Relaxed surfaces of Sn2InPt6Sb6Ni3 (P-62m)

Miller indices refer to the conventional cell with roughly a = 7.1 Å, c = 16.1 Å. A slab's termination, or an adsorbate's site, needn't be the most stable one. Unless it was free, the lattice is the bulk crystal's, which may come from another functional.

A (11-20) slab (6 In, 18 Ni, 36 Pt, 36 Sb and 12 Sn atoms), relaxed in r2SCAN with the first 36 atoms held:
108
Lattice="12.2561 0 0 0 16.0692 0 0 0 23.7937" pbc="T T F"
Sb 2.059 2.777 10.736
Sb 6.128 2.777 10.708
Sb 10.197 2.777 10.736
Sn 2.043 8.035 10.727
Sn 6.128 8.035 10.727
Sn 10.213 8.035 10.727
Sb 2.059 13.293 10.736
Sb 6.128 13.293 10.708
Sb 10.197 13.293 10.736
Pt 0 1.416 11.883
Pt 4.106 1.416 11.918
Pt 8.15 1.416 11.918
Ni 0 4.018 11.896
Ni 4.095 4.018 11.912
Ni 8.161 4.018 11.912
Pt 0 6.624 11.905
Pt 4.086 6.624 11.907
Pt 8.17 6.624 11.907
Pt 0 9.445 11.905
Pt 4.086 9.445 11.907
Pt 8.17 9.445 11.907
Ni 0 12.052 11.896
Ni 4.095 12.052 11.912
Ni 8.161 12.052 11.912
Pt 0 14.653 11.883
Pt 4.106 14.653 11.918
Pt 8.15 14.653 11.918
In 2.043 0 13.086
Sn 6.128 0 13.086
In 10.213 0 13.086
Sb 2.043 5.229 13.086
Sb 6.128 5.233 13.086
Sb 10.213 5.229 13.086
Sb 2.043 10.84 13.086
Sb 6.128 10.837 13.086
Sb 10.213 10.84 13.086
Sn 0 8.035 7.239
Sb 4.075 2.802 7.339
Sb 8.181 2.802 7.339
Sb 0 2.881 7.323
Sn 4.088 8.035 7.251
Sn 8.168 8.035 7.251
Sb 0 13.188 7.323
Sb 4.075 13.267 7.339
Sb 8.181 13.267 7.339
Pt 2.012 1.42 8.439
Pt 6.128 1.412 8.417
Pt 10.244 1.42 8.439
Pt 2.041 6.639 8.448
Pt 10.215 6.639 8.448
Pt 2.041 9.431 8.448
Pt 10.215 9.431 8.448
Pt 2.012 14.649 8.439
Pt 10.244 14.649 8.439
Pt 6.128 14.657 8.417
Ni 2.052 4.014 8.492
Ni 6.128 4.013 8.475
Ni 10.204 4.014 8.492
Pt 6.128 6.636 8.451
Pt 6.128 9.433 8.451
Ni 2.052 12.055 8.492
Ni 6.128 12.056 8.475
Ni 10.204 12.055 8.492
Sn 0 0 9.489
In 4.078 0 9.493
In 8.178 0 9.493
Sb 0 5.224 9.469
Sb 4.086 5.223 9.472
Sb 8.17 5.223 9.472
Sb 0 10.845 9.469
Sb 4.086 10.846 9.472
Sb 8.17 10.846 9.472
Sb 0 2.791 14.306
Sb 4.068 2.808 14.339
Sb 8.188 2.808 14.339
Sn 0 8.035 14.341
Sn 4.083 8.035 14.345
Sn 8.173 8.035 14.345
Sb 0 13.278 14.306
Sb 4.068 13.262 14.339
Sb 8.188 13.262 14.339
Ni 2.032 4.032 15.331
Ni 6.128 4.035 15.332
Ni 10.224 4.032 15.331
Ni 2.032 12.037 15.331
Ni 6.128 12.034 15.332
Ni 10.224 12.037 15.331
Pt 1.991 1.419 15.417
Pt 6.128 1.429 15.367
Pt 10.265 1.419 15.417
Pt 2.04 6.618 15.357
Pt 6.128 6.62 15.356
Pt 10.216 6.618 15.357
Pt 6.128 9.45 15.356
Pt 2.04 9.451 15.357
Pt 10.216 9.451 15.357
Pt 6.128 14.641 15.367
Pt 1.991 14.65 15.417
Pt 10.265 14.65 15.417
In 4.078 0 16.39
In 8.178 0 16.39
Sb 0 5.196 16.485
Sb 4.084 5.195 16.479
Sb 8.172 5.195 16.479
Sb 0 10.874 16.485
Sb 4.084 10.874 16.479
Sb 8.172 10.874 16.479
Sn 0 0 16.579

A (11-20) slab with H added as an adsorbate (1 H, 6 In, 18 Ni, 36 Pt, 36 Sb and 12 Sn atoms), relaxed in r2SCAN with the first 72 atoms held:
109
Lattice="12.2561 0 0 0 16.0692 0 0 0 23.7937" pbc="T T F"
Sn 0 0 5.965
Sb 0 5.196 6.058
Sb 4.084 5.195 6.065
Sb 8.172 5.195 6.065
Sb 0 10.874 6.058
Sb 4.084 10.874 6.065
Sb 8.172 10.874 6.065
In 4.078 0 6.153
In 8.178 0 6.153
Pt 1.991 1.419 7.127
Pt 10.265 1.419 7.127
Pt 1.991 14.65 7.127
Pt 10.265 14.65 7.127
Pt 6.128 1.429 7.176
Ni 2.032 4.032 7.213
Ni 6.128 4.035 7.212
Ni 10.224 4.032 7.213
Pt 2.04 6.618 7.187
Pt 6.128 6.62 7.188
Pt 10.216 6.618 7.187
Pt 6.128 9.45 7.188
Pt 2.04 9.451 7.187
Pt 10.216 9.451 7.187
Ni 2.032 12.037 7.213
Ni 6.128 12.034 7.212
Ni 10.224 12.037 7.213
Pt 6.128 14.641 7.176
Sb 0 2.791 8.237
Sb 4.068 2.808 8.204
Sb 8.188 2.808 8.204
Sn 0 8.035 8.203
Sn 4.083 8.035 8.199
Sn 8.173 8.035 8.199
Sb 0 13.278 8.237
Sb 4.068 13.262 8.204
Sb 8.188 13.262 8.204
In 2.043 0 9.458
Sn 6.128 0 9.458
In 10.213 0 9.458
Sb 2.043 5.229 9.458
Sb 6.128 5.233 9.458
Sb 10.213 5.229 9.458
Sb 2.043 10.84 9.458
Sb 6.128 10.837 9.458
Sb 10.213 10.84 9.458
Pt 4.106 1.416 10.626
Pt 8.15 1.416 10.626
Ni 0 4.018 10.648
Ni 4.095 4.018 10.632
Ni 8.161 4.018 10.632
Pt 0 6.624 10.638
Pt 4.086 6.624 10.637
Pt 8.17 6.624 10.637
Pt 0 9.445 10.638
Pt 4.086 9.445 10.637
Pt 8.17 9.445 10.637
Ni 0 12.052 10.648
Ni 4.095 12.052 10.632
Ni 8.161 12.052 10.632
Pt 4.106 14.653 10.626
Pt 8.15 14.653 10.626
Pt 0 1.416 10.661
Pt 0 14.653 10.661
Sb 2.059 2.777 11.807
Sb 6.128 2.777 11.836
Sb 10.197 2.777 11.807
Sn 2.043 8.035 11.817
Sn 6.128 8.035 11.817
Sn 10.213 8.035 11.817
Sb 2.059 13.293 11.807
Sb 6.128 13.293 11.836
Sb 10.197 13.293 11.807
In 4.091 -0.001 13.035
In 8.17 -0.001 13.032
Sn 0.001 -0.001 13.065
Sb 0 5.228 13.069
Sb 4.089 5.216 13.072
Sb 8.166 5.216 13.072
Sb 0 10.841 13.068
Sb 4.089 10.851 13.071
Sb 8.167 10.851 13.071
Ni 2.04 4.019 14.046
Ni 10.216 4.019 14.045
Ni 10.214 12.049 14.046
Ni 2.041 12.05 14.045
Pt 2.031 1.418 14.103
Pt 10.229 1.418 14.104
Ni 6.126 3.995 14.079
Pt 2.045 6.639 14.094
Pt 6.129 6.633 14.091
Pt 10.211 6.639 14.094
Pt 2.043 9.43 14.094
Pt 6.128 9.436 14.092
Pt 10.213 9.429 14.094
Ni 6.125 12.074 14.076
Pt 2.03 14.65 14.104
Pt 10.229 14.65 14.106
Pt 6.131 1.429 14.204
Pt 6.131 14.639 14.205
H 6.146 0.001 15.235
Sb 0.001 2.865 15.211
Sb 4.04 2.851 15.228
Sb 8.219 2.854 15.229
Sb 0.001 13.202 15.212
Sb 4.04 13.215 15.227
Sb 8.219 13.212 15.229
Sn 0 8.033 15.303
Sn 4.087 8.034 15.289
Sn 8.169 8.034 15.289

A (11-20) slab with H added as an adsorbate (1 H, 6 In, 18 Ni, 36 Pt, 36 Sb and 12 Sn atoms), relaxed in r2SCAN with the first 72 atoms held:
109
Lattice="12.2561 0 0 0 16.0692 0 0 0 23.7937" pbc="T T F"
Sn 0 8.035 5.989
Sn 4.088 8.035 6.001
Sn 8.168 8.035 6.001
Sb 4.075 2.802 6.089
Sb 8.181 2.802 6.089
Sb 0 2.881 6.073
Sb 0 13.188 6.073
Sb 4.075 13.267 6.089
Sb 8.181 13.267 6.089
Pt 2.012 1.42 7.189
Pt 6.128 1.412 7.167
Pt 10.244 1.42 7.189
Ni 2.052 4.014 7.242
Ni 6.128 4.013 7.225
Ni 10.204 4.014 7.242
Pt 2.041 6.639 7.198
Pt 6.128 6.636 7.201
Pt 10.215 6.639 7.198
Pt 2.041 9.431 7.198
Pt 6.128 9.433 7.201
Pt 10.215 9.431 7.198
Ni 2.052 12.055 7.242
Ni 6.128 12.056 7.225
Ni 10.204 12.055 7.242
Pt 2.012 14.649 7.189
Pt 10.244 14.649 7.189
Pt 6.128 14.657 7.167
Sn 0 0 8.239
In 4.078 0 8.243
In 8.178 0 8.243
Sb 0 5.224 8.219
Sb 4.086 5.223 8.222
Sb 8.17 5.223 8.222
Sb 0 10.845 8.219
Sb 4.086 10.846 8.222
Sb 8.17 10.846 8.222
Sb 2.059 2.777 9.486
Sb 6.128 2.777 9.458
Sb 10.197 2.777 9.486
Sn 2.043 8.035 9.477
Sn 6.128 8.035 9.477
Sn 10.213 8.035 9.477
Sb 2.059 13.293 9.486
Sb 6.128 13.293 9.458
Sb 10.197 13.293 9.486
Pt 0 1.416 10.633
Ni 0 4.018 10.646
Ni 0 12.052 10.646
Pt 0 14.653 10.633
Pt 4.106 1.416 10.668
Pt 8.15 1.416 10.668
Ni 4.095 4.018 10.662
Ni 8.161 4.018 10.662
Pt 0 6.624 10.655
Pt 4.086 6.624 10.657
Pt 8.17 6.624 10.657
Pt 0 9.445 10.655
Pt 4.086 9.445 10.657
Pt 8.17 9.445 10.657
Ni 4.095 12.052 10.662
Ni 8.161 12.052 10.662
Pt 4.106 14.653 10.668
Pt 8.15 14.653 10.668
In 2.043 0 11.836
Sn 6.128 0 11.836
In 10.213 0 11.836
Sb 2.043 5.229 11.836
Sb 6.128 5.233 11.836
Sb 10.213 5.229 11.836
Sb 2.043 10.84 11.836
Sb 6.128 10.837 11.836
Sb 10.213 10.84 11.836
Sb 0.001 2.793 13.06
Sb 4.064 2.809 13.092
Sb 8.186 2.797 13.084
Sn 4.085 8.035 13.058
Sn 8.173 8.035 13.107
Sn 12.254 8.035 13.054
Sb 0.001 13.277 13.06
Sb 4.064 13.26 13.092
Sb 8.186 13.272 13.084
Pt 6.123 1.424 14.118
Ni 2.031 4.049 14.085
Ni 6.138 4.027 14.074
Ni 10.214 4.023 14.074
Pt 6.112 6.617 14.106
Pt 10.233 6.614 14.105
Pt 6.112 9.452 14.106
Pt 10.233 9.455 14.105
Ni 2.031 12.021 14.085
Ni 6.138 12.042 14.074
Ni 10.214 12.046 14.074
Pt 6.123 14.645 14.118
Pt 1.99 1.42 14.169
Pt 10.265 1.414 14.166
Pt 2.04 6.622 14.182
Pt 2.04 9.447 14.182
Pt 1.99 14.649 14.169
Pt 10.265 14.655 14.166
In 4.075 0 15.147
In 8.175 0 15.143
Sb 4.114 5.148 15.241
Sb 8.172 5.204 15.215
Sb 4.114 10.921 15.241
Sb 8.172 10.865 15.215
Sn 12.252 0 15.326
Sb 12.224 5.147 15.251
H 2.048 8.035 15.254
Sb 12.224 10.922 15.251

A (11-20) slab with H added as an adsorbate (1 H, 6 In, 18 Ni, 36 Pt, 36 Sb and 12 Sn atoms), relaxed in r2SCAN with the first 72 atoms held:
109
Lattice="12.2561 0 0 0 16.0692 0 0 0 23.7937" pbc="T T F"
Sn 0 8.035 5.989
Sn 4.088 8.035 6.001
Sn 8.168 8.035 6.001
Sb 4.075 2.802 6.089
Sb 8.181 2.802 6.089
Sb 0 2.881 6.073
Sb 0 13.188 6.073
Sb 4.075 13.267 6.089
Sb 8.181 13.267 6.089
Pt 2.012 1.42 7.189
Pt 6.128 1.412 7.167
Pt 10.244 1.42 7.189
Ni 2.052 4.014 7.242
Ni 6.128 4.013 7.225
Ni 10.204 4.014 7.242
Pt 2.041 6.639 7.198
Pt 6.128 6.636 7.201
Pt 10.215 6.639 7.198
Pt 2.041 9.431 7.198
Pt 6.128 9.433 7.201
Pt 10.215 9.431 7.198
Ni 2.052 12.055 7.242
Ni 6.128 12.056 7.225
Ni 10.204 12.055 7.242
Pt 2.012 14.649 7.189
Pt 10.244 14.649 7.189
Pt 6.128 14.657 7.167
Sn 0 0 8.239
In 4.078 0 8.243
In 8.178 0 8.243
Sb 0 5.224 8.219
Sb 4.086 5.223 8.222
Sb 8.17 5.223 8.222
Sb 0 10.845 8.219
Sb 4.086 10.846 8.222
Sb 8.17 10.846 8.222
Sb 2.059 2.777 9.486
Sb 6.128 2.777 9.458
Sb 10.197 2.777 9.486
Sn 2.043 8.035 9.477
Sn 6.128 8.035 9.477
Sn 10.213 8.035 9.477
Sb 2.059 13.293 9.486
Sb 6.128 13.293 9.458
Sb 10.197 13.293 9.486
Pt 0 1.416 10.633
Ni 0 4.018 10.646
Ni 0 12.052 10.646
Pt 0 14.653 10.633
Pt 4.106 1.416 10.668
Pt 8.15 1.416 10.668
Ni 4.095 4.018 10.662
Ni 8.161 4.018 10.662
Pt 0 6.624 10.655
Pt 4.086 6.624 10.657
Pt 8.17 6.624 10.657
Pt 0 9.445 10.655
Pt 4.086 9.445 10.657
Pt 8.17 9.445 10.657
Ni 4.095 12.052 10.662
Ni 8.161 12.052 10.662
Pt 4.106 14.653 10.668
Pt 8.15 14.653 10.668
In 2.043 0 11.836
Sn 6.128 0 11.836
In 10.213 0 11.836
Sb 2.043 5.229 11.836
Sb 6.128 5.233 11.836
Sb 10.213 5.229 11.836
Sb 2.043 10.84 11.836
Sb 6.128 10.837 11.836
Sb 10.213 10.84 11.836
Sb 0.002 2.78 13.031
Sb 4.064 2.812 13.095
Sb 8.175 2.812 13.054
Sn 8.175 8.031 13.094
Sn 12.252 8.031 13.091
Sn 4.084 8.06 13.085
Sb 0.001 13.28 13.058
Sb 4.073 13.263 13.089
Sb 8.188 13.267 13.092
Pt 6.13 1.433 14.109
Ni 2.008 4.033 14.081
Ni 6.142 4.039 14.083
Pt 2.054 6.628 14.095
Pt 6.112 6.629 14.096
Pt 10.214 6.607 14.117
Pt 2.033 9.456 14.107
Pt 6.136 9.455 14.107
Pt 10.215 9.453 14.104
Ni 2.035 12.039 14.081
Ni 6.129 12.038 14.081
Ni 10.226 12.047 14.079
Pt 6.129 14.646 14.121
Pt 10.265 14.677 14.146
Pt 1.983 1.418 14.166
Ni 10.221 4.015 14.163
Pt 2.002 14.648 14.165
Pt 10.267 1.417 14.312
In 4.08 0.013 15.14
Sb 0.026 5.233 15.244
Sb 4.08 5.179 15.226
Sb 8.141 5.231 15.237
Sb 4.085 10.878 15.224
Sb 8.177 10.885 15.227
Sb 12.252 10.885 15.233
In 8.162 16.064 15.177
H 10.235 2.828 15.309
Sn 0.024 16.038 15.352

A (11-20) slab with S added as an adsorbate (6 In, 18 Ni, 36 Pt, 1 S, 36 Sb and 12 Sn atoms), relaxed in r2SCAN with the first 72 atoms held:
109
Lattice="12.2561 0 0 0 16.0692 0 0 0 23.7937" pbc="T T F"
Sn 0 0 5.965
Sb 0 5.196 6.058
Sb 4.084 5.195 6.065
Sb 8.172 5.195 6.065
Sb 0 10.874 6.058
Sb 4.084 10.874 6.065
Sb 8.172 10.874 6.065
In 4.078 0 6.153
In 8.178 0 6.153
Pt 1.991 1.419 7.127
Pt 10.265 1.419 7.127
Pt 1.991 14.65 7.127
Pt 10.265 14.65 7.127
Pt 6.128 1.429 7.176
Ni 2.032 4.032 7.213
Ni 6.128 4.035 7.212
Ni 10.224 4.032 7.213
Pt 2.04 6.618 7.187
Pt 6.128 6.62 7.188
Pt 10.216 6.618 7.187
Pt 6.128 9.45 7.188
Pt 2.04 9.451 7.187
Pt 10.216 9.451 7.187
Ni 2.032 12.037 7.213
Ni 6.128 12.034 7.212
Ni 10.224 12.037 7.213
Pt 6.128 14.641 7.176
Sb 0 2.791 8.237
Sb 4.068 2.808 8.204
Sb 8.188 2.808 8.204
Sn 0 8.035 8.203
Sn 4.083 8.035 8.199
Sn 8.173 8.035 8.199
Sb 0 13.278 8.237
Sb 4.068 13.262 8.204
Sb 8.188 13.262 8.204
In 2.043 0 9.458
Sn 6.128 0 9.458
In 10.213 0 9.458
Sb 2.043 5.229 9.458
Sb 6.128 5.233 9.458
Sb 10.213 5.229 9.458
Sb 2.043 10.84 9.458
Sb 6.128 10.837 9.458
Sb 10.213 10.84 9.458
Pt 4.106 1.416 10.626
Pt 8.15 1.416 10.626
Ni 0 4.018 10.648
Ni 4.095 4.018 10.632
Ni 8.161 4.018 10.632
Pt 0 6.624 10.638
Pt 4.086 6.624 10.637
Pt 8.17 6.624 10.637
Pt 0 9.445 10.638
Pt 4.086 9.445 10.637
Pt 8.17 9.445 10.637
Ni 0 12.052 10.648
Ni 4.095 12.052 10.632
Ni 8.161 12.052 10.632
Pt 4.106 14.653 10.626
Pt 8.15 14.653 10.626
Pt 0 1.416 10.661
Pt 0 14.653 10.661
Sb 2.059 2.777 11.807
Sb 6.128 2.777 11.836
Sb 10.197 2.777 11.807
Sn 2.043 8.035 11.817
Sn 6.128 8.035 11.817
Sn 10.213 8.035 11.817
Sb 2.059 13.293 11.807
Sb 6.128 13.293 11.836
Sb 10.197 13.293 11.807
In 4.105 0 13.035
In 8.151 0 13.035
Sn 0 0 13.078
Sb 4.089 5.23 13.067
Sb 8.167 5.23 13.067
Sb 0 5.253 13.056
Sb 0 10.816 13.056
Sb 4.089 10.839 13.067
Sb 8.167 10.839 13.067
Ni 2.016 4.026 14.023
Ni 10.241 4.026 14.023
Ni 2.016 12.043 14.023
Ni 10.241 12.043 14.023
Pt 2.052 1.422 14.109
Pt 10.204 1.422 14.109
Ni 6.128 4.045 14.088
Pt 2.049 6.642 14.095
Pt 6.128 6.646 14.099
Pt 10.207 6.642 14.095
Pt 2.049 9.428 14.095
Pt 6.128 9.423 14.099
Pt 10.207 9.428 14.095
Ni 6.128 12.024 14.088
Pt 2.052 14.647 14.109
Pt 10.204 14.647 14.109
Pt 6.128 1.496 14.216
Pt 6.128 14.573 14.216
Sb 0 2.838 15.202
Sb 4.012 2.922 15.237
Sb 8.244 2.922 15.237
Sb 4.012 13.147 15.237
Sb 8.244 13.147 15.237
Sb 0 13.231 15.202
Sn 0 8.035 15.304
Sn 4.085 8.035 15.306
Sn 8.171 8.035 15.306
S 6.128 0 15.986

A (11-20) slab with S added as an adsorbate (6 In, 18 Ni, 36 Pt, 1 S, 36 Sb and 12 Sn atoms), relaxed in r2SCAN with the first 72 atoms held:
109
Lattice="12.2561 0 0 0 16.0692 0 0 0 23.7937" pbc="T T F"
Sn 0 0 5.965
Sb 0 5.196 6.058
Sb 4.084 5.195 6.065
Sb 8.172 5.195 6.065
Sb 0 10.874 6.058
Sb 4.084 10.874 6.065
Sb 8.172 10.874 6.065
In 4.078 0 6.153
In 8.178 0 6.153
Pt 1.991 1.419 7.127
Pt 10.265 1.419 7.127
Pt 1.991 14.65 7.127
Pt 10.265 14.65 7.127
Pt 6.128 1.429 7.176
Ni 2.032 4.032 7.213
Ni 6.128 4.035 7.212
Ni 10.224 4.032 7.213
Pt 2.04 6.618 7.187
Pt 6.128 6.62 7.188
Pt 10.216 6.618 7.187
Pt 6.128 9.45 7.188
Pt 2.04 9.451 7.187
Pt 10.216 9.451 7.187
Ni 2.032 12.037 7.213
Ni 6.128 12.034 7.212
Ni 10.224 12.037 7.213
Pt 6.128 14.641 7.176
Sb 0 2.791 8.237
Sb 4.068 2.808 8.204
Sb 8.188 2.808 8.204
Sn 0 8.035 8.203
Sn 4.083 8.035 8.199
Sn 8.173 8.035 8.199
Sb 0 13.278 8.237
Sb 4.068 13.262 8.204
Sb 8.188 13.262 8.204
In 2.043 0 9.458
Sn 6.128 0 9.458
In 10.213 0 9.458
Sb 2.043 5.229 9.458
Sb 6.128 5.233 9.458
Sb 10.213 5.229 9.458
Sb 2.043 10.84 9.458
Sb 6.128 10.837 9.458
Sb 10.213 10.84 9.458
Pt 4.106 1.416 10.626
Pt 8.15 1.416 10.626
Ni 0 4.018 10.648
Ni 4.095 4.018 10.632
Ni 8.161 4.018 10.632
Pt 0 6.624 10.638
Pt 4.086 6.624 10.637
Pt 8.17 6.624 10.637
Pt 0 9.445 10.638
Pt 4.086 9.445 10.637
Pt 8.17 9.445 10.637
Ni 0 12.052 10.648
Ni 4.095 12.052 10.632
Ni 8.161 12.052 10.632
Pt 4.106 14.653 10.626
Pt 8.15 14.653 10.626
Pt 0 1.416 10.661
Pt 0 14.653 10.661
Sb 2.059 2.777 11.807
Sb 6.128 2.777 11.836
Sb 10.197 2.777 11.807
Sn 2.043 8.035 11.817
Sn 6.128 8.035 11.817
Sn 10.213 8.035 11.817
Sb 2.059 13.293 11.807
Sb 6.128 13.293 11.836
Sb 10.197 13.293 11.807
Sb 0.01 5.233 12.999
Sb 8.164 5.259 13.03
In 4.069 16.031 13.012
Sn 0.009 0.012 13.055
In 8.185 0.013 13.058
Sb 4.066 5.231 13.1
Sb 0.011 10.843 13.069
Sb 4.096 10.861 13.054
Sb 8.164 10.852 13.068
Ni 10.149 4.005 14.011
Ni 2.057 12.061 14.049
Ni 10.206 12.055 14.05
Pt 2.067 1.409 14.081
Pt 6.075 1.397 14.102
Pt 10.265 1.4 14.141
Ni 1.995 4.014 14.083
Ni 6.154 4.01 14.072
Pt 6.149 6.635 14.093
Pt 1.991 6.655 14.106
Pt 2.084 9.441 14.085
Pt 6.111 9.438 14.088
Pt 10.211 9.448 14.078
Ni 6.13 12.066 14.069
Pt 2.004 14.647 14.111
Pt 10.251 14.646 14.103
Pt 6.131 14.664 14.128
Pt 10.305 6.679 14.265
Sb 8.128 2.716 15.211
Sb 4.065 2.837 15.207
Sb 12.25 13.174 15.22
Sb 4.077 13.269 15.199
Sb 8.188 13.268 15.201
Sb 12.227 2.933 15.302
Sn 4.088 8 15.287
Sn 8.157 8.08 15.299
Sn 0.045 8.175 15.39
S 10.513 4.988 15.966

A (11-20) slab with S added as an adsorbate (6 In, 18 Ni, 36 Pt, 1 S, 36 Sb and 12 Sn atoms), relaxed in r2SCAN with the first 72 atoms held:
109
Lattice="12.2561 0 0 0 16.0692 0 0 0 23.7937" pbc="T T F"
Sn 0 0 5.965
Sb 0 5.196 6.058
Sb 4.084 5.195 6.065
Sb 8.172 5.195 6.065
Sb 0 10.874 6.058
Sb 4.084 10.874 6.065
Sb 8.172 10.874 6.065
In 4.078 0 6.153
In 8.178 0 6.153
Pt 1.991 1.419 7.127
Pt 10.265 1.419 7.127
Pt 1.991 14.65 7.127
Pt 10.265 14.65 7.127
Pt 6.128 1.429 7.176
Ni 2.032 4.032 7.213
Ni 6.128 4.035 7.212
Ni 10.224 4.032 7.213
Pt 2.04 6.618 7.187
Pt 6.128 6.62 7.188
Pt 10.216 6.618 7.187
Pt 6.128 9.45 7.188
Pt 2.04 9.451 7.187
Pt 10.216 9.451 7.187
Ni 2.032 12.037 7.213
Ni 6.128 12.034 7.212
Ni 10.224 12.037 7.213
Pt 6.128 14.641 7.176
Sb 0 2.791 8.237
Sb 4.068 2.808 8.204
Sb 8.188 2.808 8.204
Sn 0 8.035 8.203
Sn 4.083 8.035 8.199
Sn 8.173 8.035 8.199
Sb 0 13.278 8.237
Sb 4.068 13.262 8.204
Sb 8.188 13.262 8.204
In 2.043 0 9.458
Sn 6.128 0 9.458
In 10.213 0 9.458
Sb 2.043 5.229 9.458
Sb 6.128 5.233 9.458
Sb 10.213 5.229 9.458
Sb 2.043 10.84 9.458
Sb 6.128 10.837 9.458
Sb 10.213 10.84 9.458
Pt 4.106 1.416 10.626
Pt 8.15 1.416 10.626
Ni 0 4.018 10.648
Ni 4.095 4.018 10.632
Ni 8.161 4.018 10.632
Pt 0 6.624 10.638
Pt 4.086 6.624 10.637
Pt 8.17 6.624 10.637
Pt 0 9.445 10.638
Pt 4.086 9.445 10.637
Pt 8.17 9.445 10.637
Ni 0 12.052 10.648
Ni 4.095 12.052 10.632
Ni 8.161 12.052 10.632
Pt 4.106 14.653 10.626
Pt 8.15 14.653 10.626
Pt 0 1.416 10.661
Pt 0 14.653 10.661
Sb 2.059 2.777 11.807
Sb 6.128 2.777 11.836
Sb 10.197 2.777 11.807
Sn 2.043 8.035 11.817
Sn 6.128 8.035 11.817
Sn 10.213 8.035 11.817
Sb 2.059 13.293 11.807
Sb 6.128 13.293 11.836
Sb 10.197 13.293 11.807
In 4.064 0.012 13.049
Sb 4.074 5.232 12.995
Sb 8.175 5.259 13.03
Sn 0.013 16.037 13.02
In 8.166 0.019 13.058
Sb 0.019 5.233 13.101
Sb 4.075 10.844 13.067
Sb 8.173 10.85 13.069
Sb 12.246 10.86 13.056
Ni 6.192 4.013 14.036
Ni 2.045 12.06 14.049
Pt 1.967 1.418 14.088
Pt 10.294 1.409 14.077
Ni 2.101 4.014 14.083
Ni 10.18 4.01 14.057
Pt 10.193 6.638 14.096
Pt 2.091 6.655 14.105
Pt 1.999 9.442 14.086
Pt 6.13 9.447 14.08
Pt 10.232 9.436 14.09
Ni 6.125 12.056 14.065
Ni 10.201 12.064 14.052
Pt 2.018 14.649 14.107
Pt 6.118 14.657 14.127
Pt 10.236 14.657 14.1
Pt 6.096 1.4 14.163
Pt 6.037 6.676 14.266
Sb 8.233 2.705 15.208
Sb 0.011 2.908 15.223
Sb 4.081 13.248 15.206
Sb 12.254 13.195 15.213
Sb 8.171 13.27 15.197
Sb 4.111 2.901 15.288
Sn -0.001 7.998 15.298
Sn 8.181 8.08 15.302
Sn 4.04 8.175 15.383
S 5.808 5.006 15.976
